Relaxed structures from a DFT study of an O vacancy near the interface of amorphous HfO2 on monolayer WS2

They can include metastable forms and reference structures, such as a clean host or a free molecule. Learned potentials proposed many of the starting structures, and made any amorphous part.

A periodic cell (H8Hf46O95S32W16), relaxed in HSE06+D3(BJ):
197
Lattice="12.6808 0 0 0 10.9819 0 0 0 19.6542" pbc="T T T"
S 7.764 6.887 1.547
S 10.975 6.871 1.536
S 1.477 1.414 1.584
S 4.582 1.408 1.621
S 7.761 1.399 1.554
S 10.987 1.385 1.609
S 3.016 4.13 1.64
S 6.173 4.137 1.588
S 9.384 4.122 1.565
S 12.573 4.121 1.597
S 1.464 6.894 1.576
S 4.592 6.918 1.614
S 9.371 9.647 1.56
S 3.037 9.672 1.603
S 6.182 9.661 1.591
S 12.565 9.679 1.566
W 6.2 0.499 3.144
W 9.338 0.484 3.109
W 7.781 3.225 3.11
W 10.961 3.231 3.137
W 6.197 5.98 3.126
W 9.366 5.975 3.085
W 12.558 5.977 3.116
W 1.449 8.724 3.121
W 7.773 8.715 3.099
W 10.966 8.71 3.075
W 2.998 0.51 3.19
W 12.609 0.515 3.158
W 1.447 3.187 3.196
W 4.614 3.231 3.175
W 3.029 5.986 3.155
W 4.618 8.742 3.153
S 10.94 6.887 4.621
S 9.379 9.602 4.606
S 12.542 9.618 4.647
S 4.612 1.407 4.735
S 7.786 1.416 4.684
S 10.92 1.389 4.678
S 3.04 4.149 4.741
S 6.226 4.159 4.681
S 9.362 4.158 4.659
S 12.526 4.168 4.696
S 1.441 6.903 4.684
S 4.63 6.901 4.692
S 7.795 6.893 4.651
S 3.018 9.623 4.704
S 6.221 9.64 4.692
S 1.47 1.409 4.816
H 8.986 10.103 6.676
H 11.335 7.441 6.801
H 8.939 3.416 7.133
O 11.815 10.684 7.276
O 11.983 2.587 7.414
H 6.25 5.442 7.418
O 12.121 7.531 7.351
O 9.073 10.768 7.365
Hf 10.628 1.213 7.511
O 1.509 4.737 7.626
O 6.655 6.309 7.567
O 3.54 6.634 7.632
O 5.272 3.896 7.793
O 8.882 2.844 7.913
O 4.233 9.827 7.857
O 1.855 9.809 7.981
Hf 3.536 4.744 8.236
O 5.066 1.126 8.265
Hf 3.049 0.522 8.377
O 10.977 5.02 8.376
Hf 12.587 9.312 8.383
Hf 0.899 2.935 8.461
O 7.49 8.988 8.51
Hf 0.043 5.878 8.566
Hf 3.189 8.236 8.639
Hf 6.534 2.621 8.664
Hf 5.921 10.235 8.849
O 1.229 7.549 9.075
O 7.415 0.695 9.241
O 1.075 1.119 9.234
Hf 7.137 7.056 9.267
O 10.384 0.741 9.425
O 9.041 6.425 9.442
O 10.649 8.844 9.405
Hf 9.051 10.058 9.403
O 2.904 3.139 9.483
O 7.424 4.385 9.573
Hf 9.555 4.409 9.618
O 5.218 8.069 9.569
O 0.534 4.276 9.934
O 3.635 5.498 10.147
O 3.123 0.16 10.325
O 0.367 9.736 10.336
O 5.893 2.545 10.528
O 12.152 6.555 10.46
O 11.068 3.204 10.599
O 2.997 8.272 10.761
O 5.724 10.569 10.78
Hf 10.159 7.354 10.942
O 8.402 8.538 10.862
O 8.501 2.649 11.025
O 6.426 6.215 11.08
Hf 1.116 0.513 11.176
Hf 0.81 7.979 11.182
Hf 10.251 1.571 11.318
Hf 4.543 6.941 11.294
O 8.815 10.93 11.308
Hf 7.048 1.07 11.432
Hf 2.896 3.958 11.438
O 10.203 5.349 11.385
Hf 6.792 4.16 11.569
Hf 12.136 4.692 11.683
Hf 3.998 10.164 11.881
O 1.48 5.378 11.98
O 1.752 2.285 12.065
O 11.583 8.271 12.127
O 11.998 0.766 12.179
O 4.827 4.252 12.269
O 5.177 8.573 12.473
O 2.004 10.222 12.46
Hf 8.22 9.293 12.773
O 6.808 2.431 13.046
O 8.147 4.675 13.045
O 9.236 7.395 12.999
O 1.467 7.863 13.026
O 4.495 0.606 13.063
O 3.719 6.538 13.147
O 7.081 10.869 13.174
O 9.765 1.694 13.297
O 12.267 3.561 13.369
O 9.911 9.828 13.528
O 12.137 6.129 13.627
O 2.76 3.994 13.662
Hf 1.761 6.058 13.987
Hf 11.142 0.364 14.138
Hf 1.293 2.584 14.141
Hf 11.01 7.943 14.066
O 5.987 5.946 14.188
Hf 8.499 3.019 14.296
Hf 4.999 7.74 14.333
Hf 8.023 6.284 14.412
O 7.146 8.307 14.394
Hf 1.567 9.434 14.381
Hf 5.866 0.886 14.46
Hf 4.606 4.464 14.452
O 12.216 9.587 14.526
O 1.67 0.529 14.652
O 3.528 9.092 14.817
O 4.759 2.497 15.14
O 9.967 6.175 15.139
Hf 11.532 4.776 15.18
O 12.411 1.754 15.342
O 0.91 4.546 15.309
O 1.317 7.523 15.365
O 7.492 1.782 15.542
O 10.155 3.271 15.453
O 7.782 4.534 15.521
O 3.394 5.803 15.472
O 5.674 10.287 15.67
O 10.158 0.532 15.81
O 9.931 8.698 15.881
O 2.231 2.582 16.096
O 11.957 6.525 16.422
O 5.198 7.792 16.36
O 7.817 6.938 16.489
O 5.256 4.511 16.587
Hf 7.025 8.89 16.615
O 1.618 9.66 16.622
Hf 1.255 0.713 16.707
Hf 3.857 9.496 16.843
Hf 11.197 2.076 17.041
Hf 4.203 2.448 17.104
Hf 10.153 7.111 17.127
O 11.804 4.069 17.151
Hf 0.803 7.712 17.246
O 8.048 10.508 17.154
O 3.31 0.523 17.284
Hf 1.198 3.971 17.289
Hf 7.176 5.066 17.348
O 12.046 0.117 17.398
Hf 10.236 10.177 17.361
Hf 7.718 1.543 17.517
Hf 3.77 5.972 17.451
O 1.602 5.908 17.841
O 3.021 7.9 17.788
O 5.773 1.571 17.914
O 11.598 8.448 17.932
O 0.521 2.199 17.997
O 3.214 3.986 18.039
O 7.808 3.425 18.128
O 5.6 9.428 18.149
O 9.72 1.252 18.187
O 9.134 5.66 18.237
O 8.966 8.521 18.278
O 5.624 6.037 18.529
H 5.78 10.274 18.574
H 9.498 4.905 18.705
H 5.75 6.681 19.23
H 8.875 8.396 19.225

A periodic cell (H16Hf92O191S64W32, charge +2), relaxed in HSE06+D3(BJ):
395
Lattice="12.6809 10.9819 0 -12.6808 10.9819 0 0 0 19.6542" pbc="T T T"
S -3.43 4.123 1.527
S -0.254 4.124 1.547
S -5.041 6.887 1.509
S -1.85 6.871 1.502
S 1.322 6.879 1.533
S 7.636 6.882 1.511
S -0.257 9.643 1.498
S 2.903 9.642 1.526
S 6.053 9.638 1.537
S 9.239 9.649 1.522
S -9.771 9.651 1.536
S -3.445 9.652 1.533
S -5.047 12.379 1.53
S -1.856 12.386 1.541
S 1.313 12.378 1.528
S 4.467 12.38 1.53
S 7.64 12.377 1.512
S -6.634 15.116 1.542
S -3.442 15.11 1.527
S -0.265 15.113 1.521
S 2.891 15.118 1.544
S 6.055 15.119 1.52
S -1.854 17.856 1.496
S 1.321 17.867 1.515
S 4.465 17.884 1.547
S -0.251 20.635 1.507
S 1.319 1.399 1.57
S 2.89 4.133 1.585
S 4.458 6.893 1.56
S -6.626 9.648 1.552
S -8.212 12.386 1.564
S 10.844 12.381 1.556
W -1.84 8.712 3.04
W -1.839 19.691 3.037
W -0.263 0.467 3.107
W -1.853 3.233 3.099
W 1.31 3.222 3.133
W -6.618 5.971 3.07
W -3.454 5.969 3.052
W -0.269 5.968 3.074
W 2.893 5.975 3.112
W 6.064 5.974 3.083
W -8.2 8.721 3.097
W -5.039 8.71 3.068
W 1.314 8.719 3.066
W 4.478 8.726 3.092
W 7.642 8.711 3.059
W -9.785 11.461 3.116
W -6.619 11.466 3.105
W -3.455 11.474 3.076
W -0.269 11.457 3.074
W 2.888 11.466 3.088
W 6.058 11.466 3.078
W 9.224 11.468 3.067
W -8.199 14.21 3.121
W -5.034 14.211 3.077
W -1.853 14.219 3.084
W 1.309 14.202 3.091
W 4.479 14.207 3.084
W 7.646 14.208 3.062
W -3.451 16.955 3.053
W -0.267 16.951 3.059
W 2.894 16.951 3.084
W 1.319 19.694 3.063
S -3.46 4.152 4.622
S -5.029 6.884 4.612
S -1.878 6.884 4.588
S 1.303 6.9 4.636
S 4.493 6.898 4.644
S 7.659 6.893 4.614
S -9.793 9.612 4.644
S -6.605 9.623 4.649
S -3.434 9.608 4.577
S -0.267 9.622 4.595
S 2.887 9.633 4.634
S 6.076 9.635 4.634
S 9.246 9.604 4.569
S -5.03 12.389 4.639
S -1.87 12.379 4.625
S 1.295 12.368 4.633
S 4.478 12.379 4.637
S 7.64 12.384 4.621
S 10.793 12.365 4.628
S -6.598 15.136 4.642
S -3.446 15.139 4.622
S -0.27 15.141 4.629
S 2.901 15.123 4.641
S 6.071 15.126 4.62
S -1.867 17.867 4.587
S 1.31 17.866 4.622
S 4.487 17.861 4.633
S -0.264 20.575 4.604
S 1.309 1.38 4.678
S -0.283 4.163 4.653
S 2.904 4.154 4.682
S -8.199 12.375 4.669
H -1.408 7.941 6.683
H 8.969 10.002 6.712
H -3.684 10.132 6.674
H -1.404 18.414 6.926
H -3.734 3.395 7.129
O -0.616 7.842 7.217
O 11.803 10.595 7.23
O -0.805 10.773 7.237
H -3.724 14.445 7.177
O -0.699 2.475 7.303
O 2.472 13.041 7.263
H 6.22 5.425 7.442
O 9.054 10.698 7.368
O -3.543 10.777 7.371
O -0.667 13.609 7.402
H 6.282 16.433 7.447
O -0.555 18.494 7.367
O 6.687 6.269 7.544
Hf 10.625 12.097 7.492
Hf -2.019 12.244 7.548
O -5.946 6.3 7.564
O 3.467 6.561 7.626
O 1.57 15.746 7.662
O 3.598 17.618 7.687
O 4.314 9.791 7.846
O -7.432 14.897 7.845
O 5.31 14.885 7.84
O 1.293 4.884 7.929
O -8.451 9.882 7.88
O 1.927 9.857 7.943
O -3.791 13.836 7.926
O 8.876 13.79 7.896
O -10.832 9.878 7.983
O 2.607 2.69 8.069
Hf 3.457 4.675 8.197
Hf -0.126 6.181 8.347
Hf 3.126 11.542 8.335
O -7.593 12.137 8.281
O 5.192 12.087 8.257
Hf 3.565 15.723 8.32
O -1.521 4.828 8.428
Hf -9.668 11.606 8.406
Hf 1.017 13.836 8.387
O -1.724 16.02 8.401
Hf -0.07 20.271 8.417
O -5.139 8.986 8.502
Hf 0.008 9.524 8.477
Hf 0.614 3.023 8.642
Hf 3.205 8.234 8.593
Hf -9.474 8.271 8.628
O 7.517 8.928 8.569
Hf 0.066 16.811 8.596
Hf -6.136 13.609 8.693
Hf 6.594 13.605 8.659
Hf -6.732 10.244 8.834
Hf 5.985 10.226 8.851
O 1.165 7.686 8.978
O 1.25 18.549 9.067
O -5.238 11.684 9.235
O 1.009 1.163 9.3
Hf -5.469 7.044 9.27
Hf 7.125 6.974 9.28
O 7.505 11.655 9.275
O 1.011 12.052 9.32
O -3.524 6.367 9.397
O -1.969 8.815 9.447
Hf -3.579 10.031 9.401
Hf 9.084 10.02 9.446
O -2.23 11.684 9.44
O 10.443 11.682 9.414
O -1.983 19.809 9.436
O -7.39 8.082 9.546
O -3.638 17.413 9.509
O 5.188 7.957 9.557
O 2.944 14.178 9.626
O -5.258 15.39 9.605
O 7.488 15.386 9.592
Hf -3.079 4.339 9.664
Hf -3.112 15.395 9.664
O 0.523 15.234 9.908
O 3.636 5.136 10.156
O 3.71 16.509 10.213
O 3.18 11.126 10.33
O -9.52 11.251 10.328
O -0.427 6.414 10.361
O 0.43 20.731 10.372
O -1.383 3.138 10.459
O 1.065 3.769 10.494
O 0.445 9.711 10.466
O 6.006 13.52 10.54
O -0.479 17.535 10.488
O -6.789 13.519 10.554
O -1.613 14.175 10.62
O 2.961 8.115 10.691
O 3.053 19.312 10.735
O 5.822 10.53 10.788
O -6.925 10.565 10.766
O -4.23 8.476 10.85
O 8.468 8.557 10.916
Hf -2.489 7.298 10.95
O -4.165 13.606 11.014
O 8.676 13.687 10.979
Hf -2.47 18.324 10.981
O -6.2 6.229 11.089
O 6.391 6.182 11.113
Hf 0.856 7.88 11.187
Hf -11.524 11.521 11.223
Hf 1.192 11.511 11.24
Hf 0.856 18.964 11.2
Hf 4.503 6.866 11.286
Hf -8.071 7.009 11.276
O -3.843 10.895 11.294
O 8.921 10.953 11.335
Hf -2.395 12.537 11.325
Hf 10.355 12.546 11.302
O -2.379 5.262 11.39
Hf -5.602 12.041 11.438
Hf 7.13 12.032 11.425
O -2.424 16.327 11.418
Hf 2.979 14.965 11.505
Hf -5.902 15.124 11.613
Hf 6.851 15.152 11.592
Hf 2.788 3.987 11.722
Hf -0.422 4.633 11.715
Hf -0.485 15.652 11.664
Hf -8.641 10.206 11.883
Hf 4.075 10.21 11.892
O 1.521 16.358 11.996
O 1.493 5.558 12.06
O -1.041 8.135 12.108
O 1.817 13.281 12.135
O -0.607 0.791 12.223
O -0.64 11.764 12.205
O -1.038 19.263 12.153
O 2.008 2.15 12.299
O 4.923 15.18 12.334
O 4.85 4.223 12.397
O 5.125 8.512 12.435
O -7.48 8.613 12.503
O -10.615 10.237 12.488
O 2.138 10.262 12.524
Hf -4.415 9.288 12.764
Hf 8.298 9.297 12.809
O -3.394 7.381 13.002
O 4.615 11.653 13.016
O 6.949 13.408 13.024
O -3.376 18.382 13.034
O 1.547 18.858 13.033
O -4.468 4.696 13.056
O 1.496 7.921 13.059
O -8.104 11.613 13.055
O -5.817 13.403 13.058
O -4.517 15.666 13.053
O 3.787 17.507 13.12
O 3.735 6.503 13.179
O -5.542 10.864 13.186
O 7.141 10.861 13.174
O -2.89 12.67 13.298
O 9.859 12.714 13.283
O -0.279 3.553 13.385
O -0.364 14.565 13.393
O -2.71 9.817 13.499
O 9.982 9.844 13.563
O -0.477 6.138 13.74
O 2.817 15.008 13.72
O -0.474 17.139 13.661
O 2.725 4.087 13.775
Hf 1.815 17.052 13.995
Hf 1.756 6.128 14.09
Hf -1.628 7.955 14.074
Hf -1.498 11.363 14.145
Hf -1.593 18.928 14.097
O -6.627 5.957 14.212
Hf 11.187 11.358 14.171
Hf 1.342 13.593 14.172
Hf 1.368 2.535 14.262
O 6.022 5.959 14.251
Hf -7.653 7.73 14.346
Hf 5.019 7.739 14.334
Hf -4.133 14.014 14.301
Hf 8.587 14.023 14.299
Hf -4.602 6.301 14.432
O -5.482 8.319 14.397
O 7.173 8.314 14.379
Hf 1.614 9.48 14.408
Hf -4.613 17.274 14.423
Hf 1.629 20.419 14.409
Hf 4.639 4.504 14.523
O -0.424 9.609 14.503
Hf -6.76 11.892 14.47
Hf 5.95 11.896 14.46
Hf 4.671 15.459 14.475
O -0.4 20.589 14.556
O 1.724 11.538 14.694
O -10.92 11.493 14.751
O -9.098 9.098 14.857
O 3.565 9.094 14.852
O -2.647 6.219 15.18
O -7.899 13.492 15.173
O 4.824 13.488 15.154
Hf -1.093 15.772 15.179
O -2.671 17.154 15.158
Hf -1.095 4.806 15.286
O 0.968 15.551 15.336
O -0.21 1.732 15.398
O 0.945 4.568 15.424
O 1.298 7.579 15.429
O -0.224 12.751 15.361
O 1.375 18.519 15.381
O -2.445 3.278 15.478
O -4.819 4.55 15.537
O 3.435 5.877 15.534
O 7.566 12.788 15.539
O -2.477 14.263 15.456
O -4.854 15.526 15.537
O 3.484 16.856 15.473
O -5.146 12.792 15.556
O -6.955 10.323 15.691
O 5.724 10.325 15.662
O -2.481 11.534 15.819
O 10.206 11.528 15.844
O -2.677 8.725 15.894
O 9.981 8.707 15.899
O 2.285 13.581 16.13
O 2.275 2.584 16.182
O -7.416 7.817 16.372
O 5.249 7.834 16.368
O -0.676 17.537 16.413
O -4.808 6.962 16.506
O 7.861 6.959 16.49
O -0.678 6.488 16.574
Hf -5.603 8.92 16.6
Hf 7.064 8.913 16.596
O -7.392 15.505 16.636
O 5.316 15.503 16.608
O -11.013 9.649 16.682
O 1.664 9.689 16.672
Hf 1.303 11.719 16.744
Hf -11.374 11.672 16.792
Hf -8.764 9.5 16.873
Hf 3.901 9.513 16.864
Hf -1.44 13.088 17.045
Hf -1.431 2.064 17.093
Hf -8.428 13.431 17.148
Hf 4.258 13.438 17.116
Hf -2.484 18.092 17.134
O -0.844 4.045 17.247
Hf -2.488 7.145 17.164
O -4.582 10.536 17.169
O 8.096 10.521 17.164
O -0.832 15.077 17.161
Hf 0.843 7.738 17.322
O 3.362 11.526 17.321
Hf 1.248 14.973 17.309
Hf 0.848 18.7 17.262
Hf 1.236 3.979 17.38
Hf -5.45 5.083 17.354
Hf -2.399 10.209 17.369
Hf 10.272 10.169 17.381
O -0.595 11.133 17.424
O -9.321 11.504 17.358
Hf -5.464 16.071 17.354
Hf 3.808 5.991 17.509
O 12.083 11.091 17.461
Hf 7.774 12.541 17.516
Hf -4.915 12.55 17.526
Hf 3.832 16.972 17.461
O 3.07 7.924 17.834
O 3.096 18.886 17.826
O 1.66 5.924 17.923
O 5.833 12.556 17.929
O 1.656 16.905 17.862
O -1.037 8.494 17.97
O -6.856 12.555 17.955
O 0.564 13.212 18.029
O -1.043 19.42 17.964
O 0.573 2.187 18.072
O 3.269 3.992 18.097
O 5.657 9.476 18.147
O 7.853 14.423 18.145
O 3.277 14.987 18.051
O -7.008 9.449 18.163
O 9.756 12.241 18.225
O -2.921 12.274 18.199
O -4.851 14.433 18.158
O -3.497 5.674 18.256
O -3.672 8.549 18.291
O 9.007 8.521 18.284
O -3.509 16.654 18.253
O -6.991 6.086 18.536
O 5.687 6.104 18.545
H -6.83 10.32 18.537
H 5.837 10.354 18.506
H -3.116 4.893 18.663
H -3.149 15.868 18.671
H -6.831 6.857 19.085
H 5.857 6.863 19.107
H 8.912 8.379 19.226
H -3.78 8.453 19.238

A periodic cell (H16Hf92O191S64W32, charge +1, net moment 1 μB), relaxed in HSE06+D3(BJ):
395
Lattice="12.6809 10.9819 0 -12.6808 10.9819 0 0 0 19.6542" pbc="T T T"
S -3.399 4.131 1.542
S -5.01 6.892 1.52
S -1.819 6.875 1.511
S 1.353 6.883 1.535
S 7.668 6.894 1.521
S -0.225 9.647 1.501
S -3.415 9.656 1.532
S 2.938 9.651 1.533
S 9.271 9.662 1.544
S -5.019 12.385 1.53
S -1.822 12.393 1.544
S 1.346 12.386 1.536
S 4.502 12.39 1.544
S 7.674 12.386 1.533
S -6.602 15.126 1.543
S -3.409 15.119 1.532
S -0.232 15.123 1.531
S 6.087 15.127 1.537
S -1.822 17.868 1.51
S 1.352 17.879 1.532
S -0.223 20.645 1.527
S 1.347 1.406 1.577
S -0.226 4.131 1.557
S 2.919 4.139 1.584
S 4.491 6.905 1.565
S -9.745 9.66 1.552
S -6.598 9.654 1.558
S 6.087 9.65 1.551
S -8.187 12.39 1.567
S 10.872 12.389 1.575
S 2.924 15.129 1.559
S 4.495 17.895 1.563
W -1.81 8.718 3.044
W -0.23 0.481 3.122
W -1.821 3.242 3.114
W 1.342 3.227 3.139
W -6.587 5.981 3.084
W -3.42 5.979 3.065
W -0.236 5.977 3.084
W 2.925 5.98 3.113
W 6.094 5.982 3.088
W -8.17 8.733 3.11
W -5.007 8.72 3.073
W 1.347 8.723 3.068
W 4.51 8.733 3.102
W 7.672 8.72 3.075
W -9.759 11.474 3.129
W -6.591 11.475 3.106
W -3.425 11.479 3.075
W -0.238 11.46 3.079
W 2.92 11.474 3.097
W 6.09 11.475 3.095
W 9.256 11.479 3.092
W -8.168 14.216 3.12
W -5.003 14.218 3.077
W -1.822 14.224 3.09
W 1.34 14.21 3.102
W 4.511 14.216 3.1
W 7.677 14.218 3.08
W -3.42 16.962 3.062
W -0.237 16.959 3.073
W 2.925 16.961 3.1
W -1.81 19.701 3.057
W 1.348 19.705 3.083
S -3.426 4.164 4.637
S -4.996 6.897 4.624
S -1.842 6.899 4.6
S 1.339 6.907 4.641
S 7.687 6.897 4.624
S -3.4 9.617 4.58
S -0.235 9.62 4.601
S 2.915 9.638 4.641
S 6.103 9.642 4.649
S 9.274 9.612 4.591
S -4.999 12.396 4.639
S -1.842 12.38 4.626
S 1.323 12.372 4.638
S 7.669 12.396 4.642
S -6.567 15.142 4.643
S -3.417 15.142 4.627
S -0.243 15.146 4.638
S 6.102 15.138 4.636
S -1.839 17.871 4.599
S 1.339 17.874 4.638
S 4.519 17.873 4.647
S -0.235 20.589 4.624
S 1.343 1.396 4.695
S -0.247 4.173 4.664
S 2.94 4.155 4.681
S 4.522 6.902 4.65
S -9.761 9.626 4.66
S -6.571 9.636 4.655
S -8.167 12.388 4.677
S 4.506 12.386 4.651
S 10.832 12.381 4.655
S 2.931 15.131 4.655
H -3.661 10.118 6.689
H 9.033 10.113 6.699
H -1.388 7.45 6.91
H -1.407 18.409 6.936
H -3.651 3.417 7.159
O 2.481 13.048 7.239
H -3.692 14.399 7.155
O 11.877 10.649 7.286
O -0.828 10.681 7.26
O -0.594 2.549 7.397
O -0.543 7.536 7.36
O -3.565 10.79 7.368
O 9.139 10.786 7.375
O -0.651 13.565 7.353
O -0.553 18.493 7.368
H -6.396 16.415 7.454
H 6.284 16.424 7.451
O 1.568 4.711 7.646
O -5.963 6.3 7.568
O 6.688 6.304 7.582
Hf -1.999 12.201 7.555
Hf 10.716 12.174 7.562
O 1.574 15.756 7.633
O 3.573 6.64 7.661
O 3.62 17.6 7.656
O 4.289 9.825 7.837
O -7.397 14.865 7.804
O 5.321 14.878 7.818
O -8.417 9.809 7.88
O -3.756 13.803 7.915
O 8.967 13.812 7.926
O -10.792 9.791 8.008
O 1.886 9.813 7.965
Hf 3.579 4.762 8.298
Hf 3.083 11.536 8.335
O -7.596 12.092 8.282
O 5.161 12.097 8.277
Hf 1.018 13.85 8.343
Hf 3.578 15.708 8.293
O -1.645 5.008 8.376
Hf -0.052 9.329 8.4
Hf -9.609 11.476 8.432
O -1.705 15.991 8.357
Hf -0.058 20.253 8.425
Hf 0.941 2.937 8.541
O -5.146 8.985 8.508
O 7.541 8.995 8.508
Hf 0.091 5.884 8.58
Hf 3.225 8.266 8.64
Hf 0.076 16.803 8.581
Hf -9.451 8.207 8.664
Hf -6.127 13.586 8.69
Hf 6.581 13.593 8.677
Hf -6.728 10.212 8.873
Hf 5.96 10.238 8.86
O 1.261 7.568 9.073
O 1.27 18.498 9.078
O 1.103 1.104 9.281
Hf -5.488 7.044 9.276
Hf 7.176 7.071 9.278
O -5.239 11.672 9.254
O 7.488 11.669 9.268
O 1.048 12.116 9.309
O -3.578 6.427 9.439
O -1.998 8.846 9.412
Hf -3.597 10.057 9.415
Hf 9.089 10.061 9.427
O -2.25 11.708 9.45
O -1.992 19.821 9.422
O 2.932 3.133 9.512
O 10.463 11.706 9.461
O -3.614 17.404 9.464
Hf -3.071 4.407 9.634
O -7.4 8.077 9.589
O 5.262 8.087 9.58
O 2.953 14.195 9.604
O -5.226 15.341 9.578
Hf -3.093 15.385 9.623
O 7.487 15.372 9.584
O 0.539 15.235 9.901
O 0.566 4.304 9.954
O 3.686 5.482 10.199
O 3.697 16.527 10.18
O 3.154 11.162 10.338
O 0.4 9.751 10.352
O -9.518 11.131 10.363
O 0.43 20.676 10.377
O -0.479 6.566 10.474
O 5.954 13.529 10.542
O -0.506 17.522 10.463
O -1.551 3.199 10.613
O -6.765 13.519 10.552
O -1.603 14.172 10.604
O 3.034 8.277 10.757
O -6.917 10.559 10.804
O 5.773 10.577 10.794
O 3.045 19.256 10.784
O -4.241 8.533 10.869
O 8.437 8.542 10.872
Hf -2.477 7.358 10.951
O 8.561 13.637 11.042
Hf -2.482 18.325 10.959
O -6.194 6.214 11.097
O 6.457 6.21 11.082
O -4.158 13.617 11.052
Hf 0.851 8.007 11.19
Hf -11.532 11.467 11.22
Hf 1.162 11.526 11.203
Hf 0.865 18.901 11.204
Hf 4.585 6.968 11.303
O -3.835 10.924 11.321
O 8.873 10.931 11.332
Hf -2.398 12.544 11.342
Hf 10.302 12.558 11.347
Hf 4.61 17.943 11.317
O -2.432 5.351 11.394
Hf 7.1 12.049 11.442
O -2.437 16.32 11.394
Hf 2.96 3.936 11.491
Hf -5.603 12.048 11.458
Hf 2.947 14.979 11.473
Hf -5.844 15.137 11.584
Hf 6.847 15.142 11.583
Hf -0.499 15.647 11.649
Hf -0.499 4.701 11.717
Hf -8.634 10.168 11.923
Hf 4.028 10.191 11.875
O 1.53 5.338 12.016
O 1.503 16.405 11.975
O 1.795 2.272 12.095
O -1.06 8.276 12.141
O 1.796 13.287 12.113
O -1.051 19.233 12.143
O -0.64 0.756 12.215
O -0.65 11.755 12.21
O -7.796 15.208 12.315
O 4.887 15.228 12.304
O -7.455 8.582 12.517
O 5.206 8.585 12.486
O -10.612 10.241 12.513
O 2.042 10.203 12.472
Hf -4.423 9.29 12.785
Hf 8.266 9.296 12.784
O -3.406 7.395 13.011
O 1.505 7.849 13.034
O -3.404 18.378 13.01
O -4.486 4.675 13.063
O -8.125 11.614 13.073
O 4.527 11.602 13.075
O -5.826 13.413 13.073
O 6.863 13.409 13.059
O -4.494 15.662 13.061
O 1.517 18.863 13.054
O 3.766 6.533 13.154
O -5.552 10.868 13.201
O 7.121 10.866 13.184
O 3.759 17.517 13.153
O -2.877 12.673 13.321
O 9.812 12.678 13.322
O -0.38 3.55 13.393
O -0.368 14.569 13.383
O -2.731 9.825 13.543
O 9.954 9.829 13.548
O -0.509 6.118 13.629
O 2.815 3.978 13.697
O 2.788 15.009 13.698
O -0.482 17.138 13.682
Hf 1.812 6.053 14.002
Hf 1.789 17.049 14.005
Hf -1.63 7.941 14.075
Hf -1.624 18.927 14.078
Hf 1.335 2.579 14.167
O -6.649 5.947 14.21
O 6.031 5.953 14.215
Hf -1.496 11.34 14.152
Hf 11.18 11.344 14.167
Hf 1.329 13.578 14.158
Hf 5.037 7.744 14.34
Hf -4.134 14.005 14.309
Hf 8.542 14.002 14.312
Hf -4.617 6.286 14.425
Hf -7.657 7.725 14.364
O -5.494 8.31 14.417
O 7.188 8.313 14.404
Hf 1.608 9.431 14.386
Hf -4.615 17.271 14.426
Hf 1.609 20.421 14.416
Hf 4.661 4.458 14.478
O -0.425 9.58 14.546
Hf -6.764 11.876 14.483
Hf 5.904 11.875 14.46
Hf 4.645 15.451 14.464
O -0.423 20.572 14.551
O -10.966 11.515 14.693
O 1.705 11.509 14.666
O -9.109 9.099 14.85
O 3.565 9.09 14.835
Hf -1.108 4.773 15.192
O -2.673 6.173 15.151
O -7.874 13.478 15.178
O 4.801 13.487 15.154
Hf -1.103 15.768 15.199
O -2.668 17.17 15.159
O 0.952 4.545 15.323
O 0.954 15.536 15.341
O -0.228 1.754 15.374
O 1.365 7.52 15.375
O -0.231 12.739 15.358
O 1.362 18.51 15.397
O -2.486 3.272 15.481
O -4.857 4.534 15.538
O 3.441 5.803 15.489
O -2.482 14.26 15.472
O -4.853 15.523 15.539
O 3.456 16.825 15.486
O -5.142 12.776 15.564
O 7.531 12.767 15.556
O -6.964 10.302 15.698
O 5.715 10.296 15.676
O -2.483 11.517 15.827
O 10.197 11.52 15.84
O -2.717 8.7 15.895
O 9.976 8.709 15.906
O 2.275 2.583 16.128
O 2.273 13.563 16.116
O -0.682 6.531 16.422
O -7.432 7.803 16.387
O 5.24 7.8 16.37
O -4.822 6.938 16.505
O 7.857 6.95 16.505
O -0.678 17.498 16.47
Hf -5.606 8.899 16.612
Hf 7.065 8.904 16.605
O 1.658 9.658 16.639
O -7.38 15.495 16.622
O 5.295 15.493 16.614
O -11.021 9.665 16.659
Hf -11.386 11.698 16.742
Hf 1.294 11.692 16.717
Hf -8.777 9.501 16.87
Hf 3.895 9.496 16.851
Hf -1.445 2.083 17.064
Hf -2.489 7.108 17.132
Hf -1.442 13.06 17.052
Hf -8.435 13.427 17.134
Hf 4.244 13.427 17.114
Hf -2.483 18.099 17.143
O -0.834 4.076 17.171
O -4.589 10.516 17.182
O 8.088 10.51 17.187
O -0.835 15.046 17.176
Hf 1.24 3.976 17.305
Hf 0.843 7.714 17.251
O -9.331 11.509 17.33
O 3.349 11.503 17.304
Hf 1.239 14.951 17.309
Hf 0.848 18.693 17.274
Hf -5.469 5.069 17.356
Hf -2.406 10.177 17.367
Hf 10.277 10.179 17.383
O -0.597 11.099 17.419
O 12.083 11.11 17.438
Hf -5.464 16.059 17.358
Hf 3.814 5.976 17.463
Hf -4.919 12.536 17.534
Hf 7.758 12.53 17.525
Hf 3.814 16.957 17.467
O 3.067 7.902 17.81
O 3.072 18.886 17.821
O 1.644 5.912 17.859
O -1.043 8.441 17.948
O 5.812 12.545 17.935
O 1.655 16.887 17.871
O 0.564 2.212 18.033
O -6.863 12.55 17.951
O 0.567 13.178 18.019
O -1.035 19.437 17.96
O 3.26 3.991 18.067
O 3.261 14.963 18.058
O -3.501 5.656 18.249
O -7.026 9.444 18.168
O 5.644 9.444 18.154
O -2.922 12.249 18.207
O 9.754 12.251 18.215
O -4.844 14.419 18.159
O 7.832 14.412 18.157
O -3.675 8.514 18.284
O 9.021 8.519 18.303
O -3.501 16.644 18.251
O -7.008 6.07 18.546
O 5.673 6.083 18.542
H -6.843 10.315 18.538
H 5.824 10.316 18.524
H -3.133 4.875 18.666
H -3.131 15.858 18.66
H -6.851 6.835 19.103
H 5.829 6.852 19.094
H -3.776 8.381 19.227
H 8.925 8.381 19.246
